Relaxed crystal structures

Lu3O4 (Fd-3m), relaxed in r2SCAN:
{"group": "Fd-3m", "origin": 2, "cell": {"a": 9.342}, "sites": [["Lu", "8a", 0.125, 0.125, 0.125], ["Lu", "16d", 0.5, 0.5, 0.5], ["O", "32e", 0.2587, 0.2587, 0.2587]]}

Lu3O4 (C2/m), relaxed in r2SCAN:
{"group": "C2/m", "cell": {"a": 13.617, "b": 3.435, "c": 8.465, "beta": 100.06}, "sites": [["Lu", "4i", 0.6362, 0, 0.4844], ["Lu", "4i", 0.6908, 0, 0.1372], ["Lu", "4i", 0.9645, 0, 0.1946], ["O", "4i", 0.1273, 0, 0.2836], ["O", "4i", 0.8264, 0, 0.0311], ["O", "4i", 0.7934, 0, 0.3777], ["O", "4i", 0.47, 0, 0.3449]]}

Lu3O4 (P21/c), relaxed in r2SCAN:
{"group": "P2_1/c", "cell": {"a": 8.299, "b": 10.373, "c": 10.28, "beta": 107}, "sites": [["Lu", "2a", 0, 0, 0], ["Lu", "2c", 0, 0, 0.5], ["Lu", "4e", 0.0045, 0.7525, 0.7224], ["Lu", "4e", 0.3242, 0.2242, 0.5722], ["Lu", "4e", 0.3323, 0.7769, 0.0878], ["Lu", "4e", 0.2875, 0.4936, 0.3165], ["Lu", "4e", 0.3673, 0.0003, 0.3355], ["O", "4e", 0.1709, 0.8991, 0.1853], ["O", "4e", 0.1729, 0.133, 0.9398], ["O", "4e", 0.1463, 0.6391, 0.4072], ["O", "4e", 0.1696, 0.0984, 0.3972], ["O", "4e", 0.1851, 0.8734, 0.6402], ["O", "4e", 0.126, 0.357, 0.1574], ["O", "4e", 0.5258, 0.6215, 0.7423], ["O", "4e", 0.5251, 0.3633, 0.9973]]}

Lu8O11 (P212121), no spin, relaxed in r2SCAN:
{"group": "P2_12_12_1", "cell": {"a": 10.355, "b": 10.382, "c": 10.359}, "sites": [["Lu", "4a", 0.2471, 0.2517, 0.2478], ["Lu", "4a", 0.7505, 0.7512, 0.7519], ["Lu", "4a", 0.9684, 0.0003, 0.2494], ["Lu", "4a", 0.028, 0.0042, 0.7473], ["Lu", "4a", 0.2509, 0.9701, 0.001], ["Lu", "4a", 0.7504, 0.0309, 0.0006], ["Lu", "4a", -0.0003, 0.2498, 0.9657], ["Lu", "4a", -0.0013, 0.7499, 0.0323], ["O", "4a", 0.6079, 0.8471, 0.6204], ["O", "4a", 0.89, 0.6515, 0.8824], ["O", "4a", 0.1071, 0.3481, 0.1197], ["O", "4a", 0.3779, 0.3909, 0.1512], ["O", "4a", 0.6203, 0.609, 0.8512], ["O", "4a", 0.8788, 0.8922, 0.6514], ["O", "4a", 0.1238, 0.1079, 0.3471], ["O", "4a", 0.1511, 0.38, 0.3894], ["O", "4a", 0.848, 0.6197, 0.6101], ["O", "4a", 0.6499, 0.8804, 0.891], ["O", "4a", 0.3482, 0.1201, 0.1123]]}

Lu3O4 (Pnma), relaxed in r2SCAN:
{"group": "Pnma", "cell": {"a": 9.467, "b": 3.255, "c": 11.361}, "sites": [["Lu", "4c", 0.7426, 0.25, 0.6358], ["Lu", "4c", 0.4293, 0.25, 0.1176], ["Lu", "4c", 0.3958, 0.25, 0.6062], ["O", "4c", 0.2375, 0.25, 0.2169], ["O", "4c", 0.1437, 0.25, 0.4868], ["O", "4c", 0.4744, 0.25, 0.7948], ["O", "4c", 0.4293, 0.25, 0.4055]]}

Lu3O4 (P-1), relaxed in r2SCAN:
{"group": "P-1", "cell": {"a": 6.385, "b": 8.982, "c": 9.003, "alpha": 69.43, "beta": 89.58, "gamma": 62.84}, "sites": [["Lu", "1c", 0, 0.5, 0], ["Lu", "1b", 0, 0, 0.5], ["Lu", "2i", 0.9652, 0.2455, 0.7332], ["Lu", "2i", 0.2753, 0.0385, 0.1704], ["Lu", "2i", 0.36, 0.4692, 0.6637], ["Lu", "2i", 0.3487, 0.7256, 0.9455], ["Lu", "2i", 0.3161, 0.2335, 0.4284], ["O", "2i", 0.039, 0.7292, 0.5313], ["O", "2i", 0.9359, 0.0342, 0.2437], ["O", "2i", -0.0009, 0.2692, 0.9635], ["O", "2i", 0.3456, 0.4747, 0.4062], ["O", "2i", 0.3338, 0.7867, 0.1625], ["O", "2i", 0.3322, 0.2686, 0.1793], ["O", "2i", 0.3128, 0.5237, 0.8813], ["O", "2i", 0.3411, 0.9664, 0.4318]]}

Lu3O4 (C2/c), relaxed in r2SCAN:
{"group": "C2/c", "cell": {"a": 9.766, "b": 5.659, "c": 14.77, "beta": 90.58}, "sites": [["Lu", "8f", -0.0007, 0.0017, 0.359], ["Lu", "8f", 0.17, 0.4898, 0.6895], ["Lu", "8f", 0.3339, 0.0011, 0.0266], ["O", "8f", 0.1456, 0.8585, 0.2506], ["O", "8f", 0.1667, 0.7914, 0.5839], ["O", "8f", 0.3143, 0.3557, 0.5818], ["O", "8f", 0.023, 0.3471, 0.5815]]}

Lu3O4 (P-1), relaxed in r2SCAN:
{"group": "P-1", "cell": {"a": 12.057, "b": 9.033, "c": 8.991, "alpha": 70.03, "beta": 104.06, "gamma": 75.87}, "sites": [["Lu", "1c", 0, 0.5, 0], ["Lu", "1b", 0, 0, 0.5], ["Lu", "2i", 0.9787, 0.2439, 0.7224], ["Lu", "2i", 0.1431, 0.0731, 0.2096], ["Lu", "2i", 0.191, 0.5135, 0.7035], ["Lu", "2i", 0.171, 0.7565, 0.99], ["Lu", "2i", 0.1615, 0.2664, 0.4835], ["Lu", "2i", 0.33, 0.0836, 0.9161], ["Lu", "2i", 0.3429, 0.575, 0.4261], ["Lu", "2i", 0.3166, 0.3327, 0.1381], ["Lu", "2i", 0.3487, 0.8346, 0.6929], ["Lu", "2i", 0.4881, 0.9034, 0.3626], ["Lu", "2i", 0.5084, 0.3775, 0.8607], ["O", "2i", 0.0241, 0.7353, 0.5402], ["O", "2i", 0.969, 0.0251, 0.2353], ["O", "2i", 0.0026, 0.2669, 0.9618], ["O", "2i", 0.1481, 0.2841, 0.727], ["O", "2i", 0.1768, 0.5155, 0.4426], ["O", "2i", 0.1596, 0.3116, 0.2289], ["O", "2i", 0.1535, 0.5501, 0.9183], ["O", "2i", 0.1804, 0.0007, 0.4851], ["O", "2i", 0.3566, 0.3158, 0.9177], ["O", "2i", 0.3376, 0.6123, 0.657], ["O", "2i", 0.3131, 0.0699, 0.1622], ["O", "2i", 0.3426, 0.103, 0.6634], ["O", "2i", 0.3218, 0.8326, 0.9248], ["O", "2i", 0.3351, 0.5416, 0.198], ["O", "2i", 0.5002, 0.3453, 0.6164], ["O", "2i", 0.4898, 0.1559, 0.3704]]}

Lu3O4 (C2/c), relaxed in r2SCAN:
{"group": "C2/c", "cell": {"a": 16.463, "b": 10.362, "c": 10.334, "beta": 109.59}, "sites": [["Lu", "4e", 0, 0.0237, 0.25], ["Lu", "4e", 0, 0.5327, 0.25], ["Lu", "8f", 0.9801, 0.253, 0.9878], ["Lu", "8f", 0.1729, 0.2522, 0.8374], ["Lu", "8f", 0.1616, 0.7506, 0.8343], ["Lu", "8f", 0.1656, 0.9921, 0.1078], ["Lu", "8f", 0.1668, 0.4925, 0.0624], ["O", "8f", 0.0824, 0.3427, 0.9304], ["O", "8f", 0.0751, 0.1255, 0.6908], ["O", "8f", 0.0992, 0.6017, 0.1727], ["O", "8f", 0.0858, 0.1476, 0.1518], ["O", "8f", 0.0752, 0.3819, 0.3904], ["O", "8f", 0.092, 0.8913, 0.9285], ["O", "8f", 0.2641, 0.1265, 0.7569], ["O", "8f", 0.2644, 0.3832, 0.9826]]}

Lu2O3 (C2/m), no spin, relaxed in r2SCAN:
{"group": "C2/m", "cell": {"a": 13.755, "b": 3.387, "c": 8.413, "beta": 100.39}, "sites": [["Lu", "4i", 0.6352, 0, 0.4867], ["Lu", "4i", 0.6914, 0, 0.1374], ["Lu", "4i", 0.9678, 0, 0.1853], ["O", "4i", 0.1273, 0, 0.2806], ["O", "4i", 0.8257, 0, 0.0323], ["O", "4i", 0.792, 0, 0.3779], ["O", "4i", 0.4695, 0, 0.343], ["O", "2b", 0, 0.5, 0]]}

Lu3O4 (C2/m), relaxed in r2SCAN+rVV10:
{"group": "C2/m", "cell": {"a": 13.549, "b": 3.425, "c": 8.441, "beta": 99.91}, "sites": [["Lu", "4i", 0.6361, 0, 0.4841], ["Lu", "4i", 0.6906, 0, 0.1374], ["Lu", "4i", 0.9643, 0, 0.1947], ["O", "4i", 0.1277, 0, 0.284], ["O", "4i", 0.8265, 0, 0.0309], ["O", "4i", 0.794, 0, 0.3769], ["O", "4i", 0.4705, 0, 0.3453]]}

Lu3O4 (P-1), relaxed in r2SCAN+rVV10:
{"group": "P-1", "cell": {"a": 11.986, "b": 8.99, "c": 8.982, "alpha": 69.96, "beta": 104.15, "gamma": 75.73}, "sites": [["Lu", "1c", 0, 0.5, 0], ["Lu", "1b", 0, 0, 0.5], ["Lu", "2i", 0.978, 0.242, 0.7216], ["Lu", "2i", 0.1442, 0.0696, 0.2139], ["Lu", "2i", 0.1903, 0.51, 0.7052], ["Lu", "2i", 0.1715, 0.7541, 0.9988], ["Lu", "2i", 0.1632, 0.2657, 0.4824], ["Lu", "2i", 0.3315, 0.0828, 0.9242], ["Lu", "2i", 0.339, 0.5757, 0.4225], ["Lu", "2i", 0.3171, 0.3289, 0.1419], ["Lu", "2i", 0.3506, 0.8277, 0.7013], ["Lu", "2i", 0.4924, 0.8976, 0.3707], ["Lu", "2i", 0.5069, 0.3772, 0.8575], ["O", "2i", 0.0237, 0.7355, 0.5402], ["O", "2i", 0.9664, 0.029, 0.2339], ["O", "2i", 0.0073, 0.2635, 0.9627], ["O", "2i", 0.155, 0.2724, 0.7301], ["O", "2i", 0.1722, 0.5128, 0.4447], ["O", "2i", 0.1595, 0.3102, 0.2295], ["O", "2i", 0.1534, 0.5509, 0.9194], ["O", "2i", 0.1833, 0.997, 0.4908], ["O", "2i", 0.5043, 0.3437, 0.6166], ["O", "2i", 0.3346, 0.6124, 0.6543], ["O", "2i", 0.3164, 0.0626, 0.1663], ["O", "2i", 0.3571, 0.3157, 0.9223], ["O", "2i", 0.3212, 0.836, 0.9286], ["O", "2i", 0.3391, 0.5349, 0.1998], ["O", "2i", 0.1841, 0.8172, 0.219], ["O", "2i", 0.4934, 0.1526, 0.3682]]}
